Relaxed surfaces of CeHf6N9 (R-3)

Miller indices refer to the conventional cell with roughly a = 5.6 Å, c = 25.1 Å. A slab's termination, or an adsorbate's site, needn't be the most stable one. Unless it was free, the lattice is the bulk crystal's, which may come from another functional.

A (0001) slab (4 Ce, 24 Hf and 36 N atoms), relaxed in PBEsol:
64
Lattice="5.5497 0 0 0 9.6124 0 0 0 32.2012" pbc="T T F"
Ce 0.067 0.009 8.118
N 4.701 1.448 9.499
N 4.64 4.809 9.549
N 4.708 8.163 9.488
N 1.748 0.001 9.557
N 1.875 3.149 9.61
N 1.869 6.45 9.603
Hf 3.751 3.214 10.398
Hf 0.966 4.793 10.399
Hf 3.735 6.411 10.389
Hf 0.968 1.676 10.663
Hf 0.986 7.941 10.65
Hf 3.648 9.604 10.662
N 5.543 3.203 11.9
N 2.809 4.798 11.907
N 0.003 6.428 11.937
N 2.798 8.021 11.922
N 5.526 0 12.05
N 2.781 1.563 11.979
Hf 4.621 4.82 13.226
Hf 1.911 3.215 13.318
Hf 1.854 6.354 13.307
Hf 1.808 0.044 13.432
Hf 4.596 1.549 13.381
Hf 4.67 7.996 13.36
N 3.798 3.233 14.323
N 0.883 4.728 14.305
N 3.657 6.458 14.328
N 0.89 1.717 14.37
N 1.035 7.969 14.362
N 3.658 9.514 14.386
Ce 5.535 3.311 16.07
Ce 2.79 7.902 16.131
N 4.667 1.7 17.815
N 1.741 3.245 17.839
N 1.885 9.497 17.831
N 4.668 4.756 17.873
N 1.893 6.486 17.896
N 4.527 7.98 17.878
Hf 3.729 0.053 18.82
Hf 0.967 1.557 18.768
Hf 3.655 3.218 18.84
Hf 0.921 4.86 18.893
Hf 0.864 7.999 18.882
Hf 3.704 6.394 18.974
N 5.544 0.039 20.222
N 2.799 1.602 20.151
N 5.527 3.193 20.278
N 2.772 4.786 20.263
N 5.516 6.415 20.294
N 2.782 8.011 20.3
Hf 4.677 1.61 21.538
Hf 1.807 9.538 21.537
Hf 1.789 3.273 21.551
Hf 4.59 4.803 21.812
Hf 1.809 6.421 21.802
Hf 4.574 8 21.803
N 1.028 1.6 22.644
N 0.906 4.764 22.598
N 0.9 8.065 22.591
N 3.624 0.153 22.702
N 3.617 3.051 22.713
N 3.684 6.405 22.652
Ce 2.709 1.592 24.083

A (0001) slab (4 Ce, 24 Hf and 36 N atoms), relaxed in PBEsol with the first 22 atoms held:
64
Lattice="5.5497 0 0 0 9.6124 0 0 0 30.4507" pbc="T T F"
N 0.878 1.687 12.6
N 3.797 3.202 12.6
N 0.875 4.723 12.6
N 3.653 6.494 12.6
N 1.022 8.008 12.6
N 3.649 9.529 12.6
Ce 0 3.204 14.35
Ce 2.775 8.01 14.35
N 4.675 1.685 16.101
N 1.753 3.206 16.101
N 4.672 4.721 16.101
N 1.9 6.492 16.101
N 4.527 8.012 16.101
N 1.897 9.527 16.101
Hf 3.718 0.047 17.109
Hf 0.957 1.562 17.109
Hf 3.649 3.196 17.109
Hf 0.943 4.854 17.109
Hf 3.732 6.369 17.109
Hf 0.875 8.003 17.109
N 2.775 1.602 18.464
N 0 6.408 18.464
N 1.847 0.005 7.891
N 4.622 1.597 7.891
N 1.857 3.204 7.891
N 4.622 4.811 7.891
N 1.848 6.403 7.891
N 4.632 8.01 7.891
Hf 0.92 1.611 8.695
Hf 3.711 3.204 8.695
Hf 0.92 4.797 8.694
Hf 3.695 6.417 8.695
Hf 0.936 8.01 8.695
Hf 3.695 9.604 8.694
N 0 3.204 10.23
N 2.775 8.01 10.23
N 0 0 10.274
N 2.775 1.602 10.274
N 2.775 4.806 10.274
N 0 6.408 10.274
Hf 1.835 0.026 11.527
Hf 4.61 1.576 11.527
Hf 1.88 3.204 11.527
Hf 4.61 4.832 11.527
Hf 1.835 6.383 11.527
Hf 4.655 8.011 11.527
N 0 0 18.52
N 2.775 4.806 18.52
N 0 3.204 18.561
N 2.775 8.01 18.561
Hf 4.688 1.606 19.848
Hf 1.814 3.256 19.848
Hf 4.597 4.749 19.848
Hf 1.913 6.413 19.848
Hf 4.589 8.063 19.848
Hf 1.823 9.555 19.848
N 3.638 0.107 20.981
N 1.049 1.602 20.981
N 3.638 3.097 20.981
N 0.864 4.913 20.981
N 3.824 6.408 20.981
N 0.863 7.903 20.981
Ce 2.774 1.602 22.392
Ce 5.549 6.409 22.392
